Relaxed point defects in InGaP2 (P-4m2)

Each is one defect in a periodic cell, named by the atoms that it adds and removes. Nearby atoms may have rearranged, and its site needn't be the most stable one. Unless it was free, the lattice is the bulk crystal's, which may come from another functional.

Ni in place of one Ga atom (Ga11In12NiP24, charge -3), relaxed in r2SCAN:
48
Lattice="-4.002 -8.0039 -5.7177 4.002 -8.0039 5.7177 -8.0039 4.002 5.7177" pbc="T T T"
P -3.832 -5.997 -4.034
Ga -5.913 -5.996 -2.918
Ga -2.003 -9.941 -2.79
Ni -1.997 -6.003 -2.845
P -1.995 -7.861 -1.679
P -1.991 -4.146 -1.682
P -1.998 -12.007 -1.556
P -5.995 -4.009 -1.552
P -5.99 -7.996 -1.547
In -3.906 -8.01 -0.062
In -0.091 -8.029 -0.054
In -3.905 -3.981 -0.07
In -0.087 -3.962 -0.057
In -8.004 -7.985 -0.011
In -0.016 -15.91 0.076
In -0.018 -12.095 0.07
In -7.971 -3.921 0.058
P 0.007 -10.007 1.542
P -4 -5.998 1.522
P -0.009 -5.995 1.511
P 0.014 -1.988 1.55
P -4.012 -9.999 1.551
P -8.005 -5.999 1.557
P -4.008 -2.002 1.551
P -8.166 -2.008 1.673
Ga -2.001 -6.009 2.831
Ga -6.079 -1.997 2.785
Ga -1.991 -1.983 2.845
Ga 1.988 -10.074 2.924
Ga -6.006 -10.013 2.883
Ga -1.987 -10.022 2.853
Ga -5.995 -6.007 2.859
Ga 1.969 -6.005 2.854
P -6.007 -12.005 4.202
P -6.008 -8.009 4.188
P -2.012 -8.003 4.159
P 2.008 -8.005 4.162
P -6.016 -3.994 4.161
P -2.006 -4.003 4.161
P -6.016 -0.002 4.165
In 0.002 -8.001 5.714
In -4.021 -4.017 5.717
In 0.003 -4.01 5.721
In -3.996 -8.097 5.782
P -4.017 -6.011 7.271
P -0.001 -6.003 7.284
P -4.01 -1.998 7.266
Ga -2.015 -5.992 8.591

Ni in place of one Ga atom (Ga11In12NiP24, charge -2, atomic moments summing to 0.9 μB), relaxed in r2SCAN:
48
Lattice="-4.002 -8.0039 -5.7177 4.002 -8.0039 5.7177 -8.0039 4.002 5.7177" pbc="T T T"
Ga -5.962 -6.005 -2.923
Ga -2.002 -9.916 -2.817
P -1.995 -11.985 -1.561
P -2.002 -7.856 -1.625
P -1.997 -4.137 -1.602
P -5.986 -4.022 -1.567
P -5.997 -7.986 -1.546
In -0.022 -15.948 0.034
In -0.015 -12.078 0.045
In -3.992 -12.005 0.001
In -8.005 -7.983 0.002
In -3.94 -8.003 -0.036
In -0.068 -8.02 -0.03
In -3.943 -3.984 -0.036
In -0.059 -3.967 -0.027
In -7.964 -3.934 0.025
P 0.008 -10.021 1.544
P -4.01 -5.997 1.538
P -0.003 -5.993 1.523
P 0.084 -14.024 1.626
P -4.01 -9.999 1.556
P -8.006 -5.979 1.553
P -8.077 -2.013 1.628
P -3.988 -2.001 1.561
P 0.014 -1.98 1.552
Ga -2.003 -6.003 2.84
Ni -10.005 -1.985 2.791
Ga -6.037 -1.998 2.811
Ga 1.993 -10.09 2.913
Ga -6.006 -10.012 2.885
Ga -1.987 -10.023 2.856
Ga -6.003 -5.999 2.868
Ga 1.979 -6.002 2.858
Ga -1.982 -1.982 2.861
P -6.002 -12.009 4.195
P -6.005 -8.005 4.187
P -2 -8.005 4.154
P 1.998 -8.019 4.15
P -6.018 -3.994 4.17
P -2.005 -4.001 4.166
P -6.014 -0.006 4.176
In 0.005 -8.011 5.716
In -4.019 -4.019 5.724
In -3.986 -8.08 5.755
P -4.019 -6.027 7.27
P -0.027 -6.003 7.27
P -4.007 -1.999 7.269
Ga -2.021 -6.003 8.597

Ni in place of one Ga atom (Ga11In12NiP24, atomic moments summing to 2.2 μB), loosely relaxed in r2SCAN:
48
Lattice="-4.002 -8.0039 -5.7177 4.002 -8.0039 5.7177 -8.0039 4.002 5.7177" pbc="T T T"
In -3.988 -7.974 -5.692
Ga -2.011 -9.995 -2.874
Ni -2.007 -6.005 -2.857
Ga -5.975 -5.994 -2.849
P -2.016 -7.921 -1.658
P -2.007 -4.086 -1.656
P -6.007 -8.008 -1.557
P -1.997 -12.004 -1.543
P -6.009 -3.989 -1.54
In 0.01 -12.028 0.023
In -8.002 -8.005 0.007
In -3.979 -8 -0.029
In -0.035 -7.996 -0.043
In -8.003 -3.973 0.041
In -3.974 -4.009 -0.027
In -0.029 -4.009 -0.041
P -3.992 -9.995 1.541
P -0.01 -9.992 1.539
P -4.003 -6.005 1.535
P -0.013 -6.004 1.54
P -4.014 -2.01 1.538
P -0.022 -2.01 1.537
P 0.094 -13.999 1.645
P -8.002 -6.004 1.555
P -8.107 -2 1.651
Ga 1.992 -6.005 2.848
Ga -5.993 -9.999 2.865
Ga -1.999 -10 2.866
Ga -5.999 -6.005 2.862
Ga -2.013 -6.01 2.858
Ga -6.025 -2.004 2.853
Ga -2.013 -2.004 2.861
P -5.99 -11.998 4.179
P -5.997 -8.005 4.177
P -2.011 -8.007 4.183
P 2.01 -8.007 4.175
P -6.003 -4.004 4.165
P -2.006 -4.007 4.163
P -5.997 0 4.161
In 0.002 -8.001 5.721
In -4.002 -4 5.722
In -0.003 -4 5.719
In -4.01 -8.03 5.757
P -3.988 -5.998 7.274
P 0.021 -5.997 7.271
P -4.001 -2 7.277
Ga -6.001 -6.015 8.566
Ga -1.985 -5.995 8.587

Ni in place of one Ga atom (Ga11In12NiP24, charge +2, atomic moments summing to 0.7 μB), loosely relaxed in r2SCAN:
48
Lattice="-4.002 -8.0039 -5.7177 4.002 -8.0039 5.7177 -8.0039 4.002 5.7177" pbc="T T T"
P -3.893 -5.995 -3.986
Ga -6.002 -5.99 -2.799
P -2.066 -7.876 -1.704
P -2.033 -4.117 -1.712
P -6.029 -8.012 -1.552
P -2.003 -12.009 -1.525
P -6.002 -3.977 -1.536
In -4.004 -7.992 -0.017
In -11.964 -3.99 0.018
In -7.999 -3.987 0.033
In -3.98 -4.018 -0.017
P -3.99 -9.991 1.541
P -0.023 -9.984 1.534
P -4.002 -6.006 1.541
P -3.995 -2.01 1.522
P -0.034 -2.019 1.541
P -8.003 -6.003 1.571
P -0.026 -6.004 1.551
P -8.102 -2.001 1.695
Ga -10.018 -6.014 2.814
Ni -9.988 -2.001 2.827
Ga -5.99 -9.994 2.858
Ga -2.008 -9.993 2.871
Ga -5.996 -6.014 2.86
Ga -2.029 -6.008 2.876
Ga -5.975 -2.017 2.855
Ga -2.024 -2.004 2.872
P -6 -0.008 4.142
P -5.976 -11.989 4.18
P -5.994 -8.012 4.184
P -1.996 -8.011 4.182
P 2.021 -8.009 4.189
P -6.012 -4.013 4.155
P -2.013 -4.002 4.162
In -7.98 -8.013 5.735
In -3.999 -8.016 5.735
In 0.007 -7.995 5.722
In -8.033 -3.968 5.657
In -4.005 -3.995 5.72
In -0.017 -3.993 5.727
In -8.021 -0.03 5.659
In -4.016 -0.011 5.737
P -3.974 -6.004 7.279
P 0.035 -5.993 7.266
P -4.008 -2.004 7.292
Ga -5.995 -5.991 8.521
Ga -1.966 -5.992 8.592
Ga -6.016 -2.007 8.555

V in place of one In atom (Ga12In11P24V, charge +2), relaxed in r2SCAN:
48
Lattice="-4.002 -8.0039 -5.7177 4.002 -8.0039 5.7177 -8.0039 4.002 5.7177" pbc="T T T"
Ga -6.059 -6.041 -2.853
P -2.007 -11.979 -1.559
P -6.048 -4.02 -1.578
P -2.055 -4.043 -1.57
P -6.006 -8.017 -1.549
P -2.012 -8.016 -1.536
In -4.002 -11.986 0.002
In -4.016 -8.01 0.025
In -8.035 -4.012 0.024
In -4.053 -4.023 0.001
V -0.016 -0.001 0.009
P -0.024 -14.167 1.434
P 0.007 -1.851 1.421
P -7.985 -6.016 1.544
P -8.003 -1.994 1.534
P -4.017 -2.017 1.537
P -4.013 -10.019 1.588
P 0.009 -10.018 1.571
P -3.99 -6.006 1.559
P 0.028 -5.992 1.568
Ga -9.963 -5.972 2.842
Ga -9.987 -2.046 2.841
Ga -2.029 -1.972 2.837
Ga -6.024 -9.95 2.861
Ga -1.999 -10.004 2.868
Ga -5.983 -5.989 2.859
Ga -1.983 -5.983 2.851
Ga -6.011 -2.016 2.852
P -1.929 -7.99 4.147
P -1.964 -3.974 4.13
P -5.962 -7.985 4.178
P -5.995 -4 4.164
P -6.013 -0.014 4.16
P -6.227 -12 4.292
P 2.192 -8.012 4.274
In -7.979 -8.001 5.677
In -3.937 -8.006 5.705
In -7.986 -4.004 5.717
In -3.976 -3.984 5.682
In -8.027 -0.012 5.668
In -4.014 0.002 5.709
In 0.025 -7.999 5.762
P -3.999 -5.99 7.239
P -0.04 -5.971 7.284
P -3.986 -2 7.258
Ga -5.974 -6.057 8.561
Ga -2.053 -6.042 8.575
Ga -5.959 -1.957 8.567

V in place of one In atom (Ga12In11P24V, atomic moments summing to 1.8 μB), relaxed in r2SCAN:
48
Lattice="-4.002 -8.0039 -5.7177 4.002 -8.0039 5.7177 -8.0039 4.002 5.7177" pbc="T T T"
V -4.004 -8.006 -5.71
Ga -6.005 -6.018 -2.874
Ga -2.017 -6.026 -2.877
P -1.999 -11.995 -1.564
P -6.009 -8.006 -1.551
P -6.027 -4.014 -1.566
P -2.028 -4.02 -1.563
P -2.003 -8.012 -1.544
In -3.992 -12.006 -0.001
In -4.011 -8.013 0.01
In -8.044 -4.01 -0.01
In -4.026 -4.003 -0.002
In -0.009 -3.981 -0.014
P -0.012 -14.108 1.471
P -8 -6.003 1.548
P -3.999 -6.003 1.548
P -8.011 -2.006 1.538
P -4.007 -2.003 1.548
P -0.005 -1.9 1.469
P -4.01 -10.017 1.567
P 0.012 -10.014 1.561
P 0.015 -5.994 1.555
Ga -10.012 -5.991 2.837
Ga -6.013 -2.004 2.849
Ga -1.993 -1.986 2.842
Ga -6.021 -10.011 2.873
Ga -1.996 -10.006 2.859
Ga -5.998 -6.001 2.859
Ga -1.992 -5.997 2.854
P -6.129 -12.005 4.233
P -5.984 -8.002 4.162
P -1.96 -8 4.158
P 2.123 -8.002 4.233
P -5.997 -4 4.162
P -1.983 -3.989 4.15
P -6.01 -0.004 4.154
In -7.989 -8.025 5.708
In -3.972 -8.009 5.708
In 0.045 -8 5.725
In -7.995 -4.004 5.718
In -3.989 -3.994 5.705
In -4.013 0.008 5.71
P -4 -6.004 7.251
P -0.016 -5.993 7.277
P -3.997 -1.992 7.255
Ga -5.982 -6.003 8.587
Ga -2.024 -5.994 8.588
Ga -5.981 -2.003 8.583

V in place of one In atom (Ga12In11P24V, charge -2, atomic moments summing to 2.8 μB), loosely relaxed in r2SCAN:
48
Lattice="-4.002 -8.0039 -5.7177 4.002 -8.0039 5.7177 -8.0039 4.002 5.7177" pbc="T T T"
Ga -2.055 -10.004 -2.87
Ga -5.932 -6 -2.867
Ga -2.042 -5.998 -2.863
P -1.989 -12.034 -1.568
P -1.996 -3.976 -1.557
P -6.005 -8.004 -1.541
P -1.993 -8.003 -1.545
P -5.996 -3.99 -1.54
In -0.003 -12.111 0.031
In -3.997 -8.009 0.001
In -0.004 -8.005 0.011
In -8.059 -3.993 -0.036
In -3.992 -3.978 0.006
In -0.01 -3.894 0.035
P 0.02 -14.184 1.493
P -3.991 -10.016 1.545
P -0.006 -10.034 1.531
P -8.031 -5.988 1.545
P -0.013 -5.976 1.535
P -8.023 -2.005 1.55
P -0.005 -1.818 1.495
P -4.01 -6 1.552
P -3.99 -1.985 1.568
Ga -6.014 -1.986 2.848
Ga -6.01 -10.049 2.854
Ga -1.991 -10.011 2.861
Ga 1.998 -9.97 2.864
Ga 1.99 -6.051 2.866
Ga -6.028 -6.011 2.852
Ga -2.001 -6.015 2.867
Ga -1.949 -1.995 2.852
P -6.09 -12.005 4.193
P -6.016 -8.021 4.152
P -1.987 -8.011 4.172
P 2.085 -8.012 4.193
P -6.007 -4 4.159
P -1.988 -4.018 4.169
P -6.021 0.016 4.162
In -4.004 -8.013 5.705
In 0.075 -8 5.704
In -3.994 -4.006 5.71
In 0.027 -4.029 5.719
In -4.013 0.011 5.715
P -4.006 -6.009 7.25
P 0.032 -6.012 7.281
P -4.014 -2 7.251
Ga -1.995 -5.967 8.569
V -4.005 -4.002 11.383

V in place of one In atom (Ga12In11P24V, charge -4, atomic moments summing to 1.9 μB), relaxed in r2SCAN:
48
Lattice="-4.002 -8.0039 -5.7177 4.002 -8.0039 5.7177 -8.0039 4.002 5.7177" pbc="T T T"
Ga -2.048 -10.005 -2.854
Ga -5.909 -6.005 -2.865
Ga -2.032 -5.988 -2.856
P -1.993 -12.055 -1.574
P -1.998 -7.996 -1.557
P -1.985 -3.954 -1.562
P -6.002 -7.997 -1.537
P -5.984 -3.986 -1.546
In -0.018 -12.131 0.045
In -3.989 -8.013 0.008
In -0.014 -8.002 0.011
In -8.054 -3.99 -0.05
In -3.976 -3.967 0.009
In -0.013 -3.875 0.052
P 0.037 -14.214 1.487
P -3.994 -10.024 1.546
P -0.016 -10.037 1.514
P -8.033 -5.978 1.538
P -4.014 -5.995 1.547
P -0.025 -5.969 1.521
P -8.017 -2.011 1.544
P 0.01 -1.796 1.497
P -3.984 -1.974 1.575
Ga -6.023 -10.058 2.871
Ga -1.986 -10.004 2.87
Ga 1.997 -9.964 2.862
Ga 1.987 -6.055 2.861
Ga -6.034 -6.016 2.87
Ga -2 -6.025 2.875
Ga -6.007 -1.974 2.869
Ga -1.925 -1.98 2.864
P -6.025 -3.999 4.149
P -6.1 -12.008 4.188
P -6.044 -8.029 4.151
P -1.993 -8.011 4.184
P 2.085 -8.01 4.165
P -1.983 -4.024 4.157
P -6.031 0.027 4.165
In -4.024 -8.013 5.705
In 0.093 -8.002 5.699
In -3.996 -4.015 5.694
In 0.03 -4.037 5.722
In -4.014 0.011 5.72
P -4.023 -2.016 7.241
P -4.01 -6.002 7.25
P 0.037 -6.026 7.282
Ga -1.99 -5.964 8.586
V -4.02 -4.01 11.37

V in place of one In atom (Ga12In11P24V, charge -3, atomic moments summing to 2.3 μB), loosely relaxed in r2SCAN:
48
Lattice="-4.002 -8.0039 -5.7177 4.002 -8.0039 5.7177 -8.0039 4.002 5.7177" pbc="T T T"
Ga -2.061 -10.009 -2.857
Ga -5.912 -6.011 -2.86
Ga -2.046 -5.998 -2.852
P -1.991 -12.05 -1.576
P -2 -3.961 -1.565
P -6.005 -8.001 -1.525
P -1.998 -8.005 -1.548
P -5.984 -3.991 -1.541
In -3.962 -12.039 0.003
In -3.986 -8.011 0.008
In -0.015 -8.005 0.011
In -8.055 -3.993 -0.039
In -3.978 -3.973 0.013
In -0.018 -12.127 0.05
In -0.026 -3.876 0.052
P 0.024 -14.23 1.479
P -3.985 -10.021 1.547
P -0.015 -10.03 1.522
P -8.034 -5.986 1.547
P -0.02 -5.975 1.522
P -8.022 -2.005 1.547
P -0.001 -1.777 1.485
P -3.998 -6 1.554
P -3.976 -1.978 1.573
Ga -6.027 -6.014 2.844
Ga -6.01 -1.984 2.841
Ga -6.015 -10.051 2.851
Ga -1.982 -10.009 2.87
Ga 1.993 -9.964 2.865
Ga 1.985 -6.051 2.864
Ga -1.985 -6.02 2.874
Ga -1.927 -1.98 2.863
P -6.104 -12.007 4.202
P -6.031 -8.023 4.154
P -1.986 -8.012 4.174
P 2.075 -8.007 4.18
P -6.011 -4.001 4.157
P -1.975 -4.02 4.162
P -6.033 0.017 4.163
In -4.013 -8.012 5.7
In 0.082 -7.998 5.707
In -3.988 -4.006 5.698
In -4.022 0.014 5.715
P -4.009 -6.004 7.246
P -4.017 -2.003 7.246
P 0.041 -6.016 7.286
Ga -1.995 -5.968 8.566
V -4.032 -4.007 11.372

V in place of one In atom (Ga12In11P24V, charge -1, atomic moments summing to 2.4 μB), loosely relaxed in r2SCAN:
48
Lattice="-4.002 -8.0039 -5.7177 4.002 -8.0039 5.7177 -8.0039 4.002 5.7177" pbc="T T T"
Ga -2.025 -10.004 -2.85
Ga -5.965 -6.013 -2.86
Ga -2.023 -5.999 -2.846
P -1.985 -12.028 -1.563
P -2.005 -3.98 -1.554
P -6.009 -8.006 -1.536
P -1.998 -8.004 -1.534
P -6.021 -4.006 -1.548
In -3.974 -12.02 0
In -4.003 -8.011 0.013
In 0.003 -8.005 0.007
In -8.081 -3.999 -0.03
In -4.008 -3.992 0.001
In -0.008 -3.925 0.018
P 0.017 -14.129 1.514
P -0.002 -10.028 1.534
P -8.023 -5.992 1.549
P -0.002 -5.982 1.535
P -8.022 -2.004 1.545
P 0.012 -1.871 1.514
P -4 -10.019 1.558
P -4.007 -6.001 1.555
P -3.995 -1.993 1.557
Ga -6.015 -1.992 2.844
Ga -6.018 -10.046 2.864
Ga -1.99 -10.013 2.855
Ga -6.019 -6.008 2.855
Ga -1.993 -6.004 2.855
Ga -1.97 -1.99 2.852
P -6.149 -12.012 4.218
P -5.999 -8.02 4.151
P -1.962 -8.007 4.161
P 2.117 -8.006 4.172
P -6.006 -3.999 4.156
P -1.98 -4.001 4.16
P -6.023 0.013 4.152
In -7.993 -8.078 5.731
In -3.985 -8.016 5.698
In 0.08 -8.002 5.698
V 3.962 -8.003 5.725
In -3.994 -3.999 5.7
In -4.024 0.016 5.71
P -3.996 -6.01 7.236
P -4 -1.993 7.242
P 0.018 -6.007 7.277
Ga -5.993 -5.984 8.562
Ga -2.007 -5.972 8.571
Ga -5.997 -2.025 8.563

V in place of one In atom (Ga12In11P24V, charge +1, atomic moments summing to 1 μB), relaxed in r2SCAN:
48
Lattice="-4.002 -8.0039 -5.7177 4.002 -8.0039 5.7177 -8.0039 4.002 5.7177" pbc="T T T"
V -4.008 -8.003 -5.706
Ga -6.036 -6.023 -2.857
P -2 -11.986 -1.556
P -6.055 -4.013 -1.564
P -2.047 -4.033 -1.561
P -6.009 -8.01 -1.547
P -2.005 -8.013 -1.536
In -3.995 -11.994 0.003
In -4.013 -8.011 0.018
In -8.068 -4.008 0.009
In -4.048 -4.012 0.005
P -0.017 -14.153 1.478
P -7.998 -6.006 1.547
P -8.009 -1.997 1.536
P -4.01 -2.006 1.542
P -0.004 -1.86 1.47
P -4.01 -10.014 1.575
P 0.012 -10.029 1.564
P -3.996 -6.005 1.557
P 0.022 -5.983 1.559
Ga -9.989 -5.98 2.845
Ga -9.999 -2.035 2.847
Ga -2.014 -1.981 2.846
Ga -6.023 -9.992 2.865
Ga -1.997 -10.007 2.863
Ga -5.993 -5.996 2.86
Ga -1.985 -5.987 2.853
Ga -6.014 -2.007 2.851
P -1.974 -3.982 4.145
P -6.199 -12.008 4.226
P -5.968 -8 4.163
P -1.926 -7.996 4.151
P 2.188 -8.01 4.224
P -5.998 -3.998 4.161
P -6.017 -0.006 4.157
In -7.975 -8.028 5.689
In -3.946 -8.01 5.699
In 0.062 -7.998 5.741
In -7.989 -4.006 5.721
In -3.985 -3.99 5.694
In -8.024 0.02 5.685
In -4.018 0.009 5.709
P -4.001 -6.003 7.239
P -0.023 -5.984 7.276
P -3.992 -1.995 7.253
Ga -5.976 -6.04 8.571
Ga -2.04 -6.019 8.575
Ga -5.969 -1.975 8.573

Cr in place of one In atom (CrGa12In11P24, charge +3, atomic moments summing to 3.1 μB), loosely relaxed in r2SCAN:
48
Lattice="-4.002 -8.0039 -5.7177 4.002 -8.0039 5.7177 -8.0039 4.002 5.7177" pbc="T T T"
Ga -5.998 -6.033 -2.882
P -1.999 -11.974 -1.561
P -6.011 -8.018 -1.561
P -6.043 -4.031 -1.573
P -2.038 -4.041 -1.574
P -2.004 -8.018 -1.547
In -4.011 -8.029 0.003
In 0.012 -8.002 0.019
In -8.056 -4.015 -0.021
In -4.036 -4.022 -0.024
Cr -0.013 -0.003 0.014
P -0.008 -14.151 1.434
P -0.006 -1.86 1.43
P -7.999 -2.002 1.535
P -4.022 -10.032 1.609
P 0.02 -10.022 1.584
P -8 -5.999 1.552
P -3.997 -6.017 1.571
P 0.027 -5.989 1.572
P -4.008 -2.016 1.55
Ga -10.013 -5.981 2.825
Ga -1.984 -6.005 2.848
Ga -9.999 -2.039 2.825
Ga -6.005 -1.999 2.844
Ga -2.001 -1.981 2.817
Ga -6.045 -9.992 2.893
Ga -1.985 -10.008 2.868
Ga -6.006 -6 2.859
P -1.976 -3.984 4.13
P -6.018 -0.001 4.149
P -5.977 -7.991 4.173
P -1.937 -8 4.162
P -6.011 -3.997 4.159
P -6.199 -12 4.275
P 2.18 -7.996 4.27
In -7.986 -8.01 5.698
In -3.957 -7.995 5.682
In 0.052 -8 5.727
In -3.987 -3.975 5.678
In 0.004 -3.998 5.698
In -8.016 0.009 5.693
In -4.014 0.009 5.7
P -3.999 -5.995 7.259
P -0.024 -5.981 7.304
P -4.002 -1.987 7.269
Ga -5.962 -6.011 8.601
Ga -2.036 -5.99 8.598
Ga -5.978 -1.982 8.6

Cr in place of one In atom (CrGa12In11P24, charge +1, atomic moments summing to 1.9 μB), loosely relaxed in r2SCAN:
48
Lattice="-4.002 -8.0039 -5.7177 4.002 -8.0039 5.7177 -8.0039 4.002 5.7177" pbc="T T T"
Ga -6.029 -6.032 -2.878
P -2.005 -11.978 -1.563
P -6.007 -8.006 -1.556
P -6.036 -4.022 -1.577
P -2.045 -4.04 -1.569
P -2.01 -8.016 -1.54
In -3.995 -11.993 0.005
In -4.018 -8.02 0.02
In -8.044 -4.018 0.002
In -4.04 -4.013 0
Cr -0.009 -0.002 0.006
P -0.016 -14.149 1.43
P -0.009 -1.86 1.426
P -7.992 -6.009 1.548
P -8.001 -2.009 1.532
P -4.015 -2.005 1.538
P -4.017 -10.021 1.588
P 0.019 -10.017 1.575
P -3.993 -6.008 1.55
P 0.026 -5.988 1.568
Ga -9.995 -5.974 2.829
Ga -10.002 -2.047 2.829
Ga -2.014 -1.97 2.831
Ga -6.035 -9.993 2.883
Ga -1.996 -10.004 2.866
Ga -5.987 -5.996 2.86
Ga -1.987 -5.988 2.855
Ga -6.01 -2.013 2.855
P -1.967 -3.975 4.136
P -5.973 -7.995 4.168
P -1.942 -7.993 4.157
P -5.999 -4.003 4.167
P -6.009 -0.011 4.157
P -6.19 -12.008 4.275
P 2.173 -8 4.268
In -7.982 -8.013 5.69
In -3.956 -8.01 5.708
In 0.044 -7.994 5.745
In -7.993 -4.002 5.72
In -3.979 -3.986 5.692
In -8.019 0.008 5.681
In -4.011 0.007 5.709
P -4.001 -5.997 7.244
P -0.035 -5.98 7.283
P -3.992 -1.992 7.258
Ga -5.966 -6.029 8.587
Ga -2.051 -6.014 8.593
Ga -5.962 -1.976 8.584

Cr in place of one In atom (CrGa12In11P24, charge -1, atomic moments summing to 3.2 μB), loosely relaxed in r2SCAN:
48
Lattice="-4.002 -8.0039 -5.7177 4.002 -8.0039 5.7177 -8.0039 4.002 5.7177" pbc="T T T"
Ga -2.032 -9.991 -2.869
Ga -5.97 -6.023 -2.872
Ga -2.02 -6.008 -2.864
P -1.991 -12.02 -1.571
P -6.005 -4.012 -1.56
P -2.006 -3.991 -1.559
P -6.014 -8.007 -1.53
P -1.992 -8.001 -1.535
In -3.979 -12.02 -0.005
In -4.001 -8.005 0.007
In 0.007 -8.005 0.01
In -8.057 -3.999 -0.042
In -4.007 -3.99 0.001
In -0.01 -3.899 0.019
P 0.016 -14.179 1.511
P -3.992 -10.015 1.545
P 0.002 -10.043 1.528
P -8.02 -5.986 1.547
P 0.002 -5.97 1.537
P -8.014 -2.006 1.54
P -0.019 -1.827 1.523
P -4.009 -5.998 1.553
P -4.003 -1.991 1.556
Ga -6.016 -1.988 2.85
Ga -5.999 -10.04 2.859
Ga -1.99 -10.015 2.854
Ga 2 -9.982 2.858
Ga -6.02 -6.005 2.857
Ga -1.997 -6.007 2.855
Ga 2.004 -6.044 2.865
Ga -1.985 -1.991 2.859
P -6.101 -11.995 4.202
P -5.999 -8.018 4.153
P -1.978 -8.009 4.158
P 2.093 -8.02 4.2
P -6.002 -3.996 4.161
P -1.99 -4.006 4.162
P -6.02 0.019 4.161
In -7.996 -8.105 5.727
In -3.989 -8.009 5.705
In 0.063 -8.004 5.694
Cr 3.995 -8.011 5.711
In -3.994 -4 5.71
In -4.022 0.011 5.723
P -4.002 -6.006 7.25
P 0.011 -6.008 7.268
P -4.002 -1.998 7.257
Ga -2.003 -5.962 8.578

Cr in place of one In atom (CrGa12In11P24, charge -3, atomic moments summing to 3.2 μB), loosely relaxed in r2SCAN:
48
Lattice="-4.002 -8.0039 -5.7177 4.002 -8.0039 5.7177 -8.0039 4.002 5.7177" pbc="T T T"
Ga -2.07 -10.021 -2.879
Ga -5.925 -5.999 -2.87
Ga -2.065 -5.983 -2.878
P -1.995 -12.035 -1.57
P -2.01 -8.003 -1.57
P -2.012 -3.971 -1.562
P -6.001 -8.001 -1.545
P -6.004 -3.995 -1.545
In -0.015 -12.087 0.037
In -3.968 -12.032 0.003
In -3.99 -8.01 -0.002
In -0.025 -8.005 -0.008
In -8.072 -3.997 -0.046
In -3.993 -3.978 0.009
In -0.031 -3.923 0.041
P 0.002 -14.141 1.477
P -3.989 -10.013 1.542
P -0.01 -10.011 1.529
P -8.028 -5.992 1.543
P -0.019 -5.998 1.53
P -8.021 -2.006 1.545
P -0.008 -1.867 1.48
P -4 -6 1.55
P -3.979 -1.981 1.563
Ga -6.021 -6.015 2.843
Ga -6.006 -1.985 2.839
Ga -6.001 -10.059 2.866
Ga -1.984 -10.007 2.869
Ga 1.986 -9.946 2.883
Ga 1.982 -6.062 2.882
Ga -1.986 -6.016 2.875
Ga -1.927 -1.993 2.852
P -6.121 -12.007 4.207
P -6.014 -8.02 4.16
P -1.98 -8.01 4.172
P 2.122 -8.004 4.209
P -6.003 -4.002 4.159
P -1.985 -4.011 4.163
P -6.026 0.011 4.168
In -3.997 -8.005 5.708
In 0.096 -7.999 5.688
In -3.987 -4.008 5.713
In -4.008 0.003 5.711
P -4.001 -6.006 7.264
P 0.033 -6.017 7.274
P -4.011 -2.001 7.258
Ga -1.982 -5.958 8.587
Cr -4.003 -4.006 11.421

Cr in place of one In atom (CrGa12In11P24, charge -2, atomic moments summing to 3.6 μB), relaxed in r2SCAN:
48
Lattice="-4.002 -8.0039 -5.7177 4.002 -8.0039 5.7177 -8.0039 4.002 5.7177" pbc="T T T"
Ga -2.061 -10.02 -2.881
Ga -5.945 -5.985 -2.883
Ga -2.057 -5.985 -2.88
P -1.982 -12.028 -1.56
P -6 -8 -1.554
P -1.999 -8.004 -1.564
P -1.998 -3.982 -1.552
P -6.014 -3.99 -1.541
In 0.005 -12.083 0.033
In -3.974 -12.026 -0.003
In -3.996 -8.008 -0.008
In -0.012 -8.008 -0.002
In -8.082 -3.997 -0.043
In -4.001 -3.983 -0.001
In -0.01 -3.928 0.038
P 0.003 -14.12 1.497
P -3.994 -10.01 1.542
P 0.004 -10.015 1.538
P -8.03 -5.994 1.541
P -4.012 -6.001 1.548
P -0.009 -5.998 1.536
P -8.024 -2.005 1.546
P -0.004 -1.886 1.496
P -3.991 -1.989 1.559
Ga -6.013 -1.988 2.845
Ga -1.945 -2.005 2.839
Ga -6.002 -10.057 2.869
Ga -1.989 -10.006 2.855
Ga 1.997 -9.954 2.883
Ga 1.988 -6.058 2.882
Ga -6.027 -6.013 2.85
Ga -1.999 -6.014 2.858
P -6.119 -12.006 4.202
P -6.006 -8.019 4.156
P -1.98 -8.008 4.172
P 2.124 -8.007 4.21
P -6.004 -4.002 4.158
P -1.992 -4.014 4.168
P -6.021 0.01 4.163
Cr -7.997 -12.005 5.713
In -3.997 -8.005 5.711
In 0.091 -8.001 5.686
In -3.995 -4.007 5.719
In -4.006 0.002 5.708
P -4.001 -6.008 7.263
P 0.022 -6.012 7.27
P -4.011 -1.998 7.258
Ga -1.988 -5.958 8.59

Cr in place of one In atom (CrGa12In11P24, atomic moments summing to 2.6 μB), loosely relaxed in r2SCAN:
48
Lattice="-4.002 -8.0039 -5.7177 4.002 -8.0039 5.7177 -8.0039 4.002 5.7177" pbc="T T T"
Cr -4.005 -7.999 -5.71
Ga -2.012 -9.986 -2.856
Ga -6.006 -6.022 -2.845
Ga -2.012 -6.02 -2.849
P -1.988 -12.007 -1.559
P -2.033 -4.003 -1.551
P -6.017 -8.007 -1.527
P -1.999 -8.008 -1.522
P -6.05 -4.01 -1.547
In -3.98 -12.011 0.003
In -4.011 -8.01 0.023
In -8.109 -4.003 -0.021
In -4.037 -4.001 0.011
In -0.015 -3.926 0
P -0.008 -14.16 1.517
P -8.02 -5.993 1.548
P 0.019 -5.973 1.548
P -8.024 -2.003 1.537
P -0.005 -1.841 1.507
P -4 -10.019 1.567
P 0.011 -10.038 1.551
P -4 -6.003 1.563
P -4 -1.994 1.553
Ga -6.02 -1.999 2.843
Ga -6.025 -10.017 2.852
Ga -1.99 -10.013 2.863
Ga -6.011 -6.001 2.856
Ga -1.982 -5.997 2.856
Ga -1.993 -1.982 2.862
P -6.03 0.007 4.147
P -6.193 -12.013 4.188
P -5.985 -8.014 4.153
P -1.929 -8.004 4.158
P 2.186 -8.008 4.19
P -6.005 -3.997 4.156
P -1.974 -3.993 4.155
In -7.98 -8.08 5.719
In -3.961 -8.02 5.687
In 0.107 -8.004 5.708
In -7.991 -4.004 5.729
In -3.991 -3.996 5.69
In -4.035 0.021 5.708
P -3.999 -6.013 7.22
P -3.996 -1.99 7.233
P 0.004 -6.002 7.272
Ga -5.974 -6.01 8.564
Ga -2.027 -5.998 8.554
Ga -5.97 -2.001 8.565
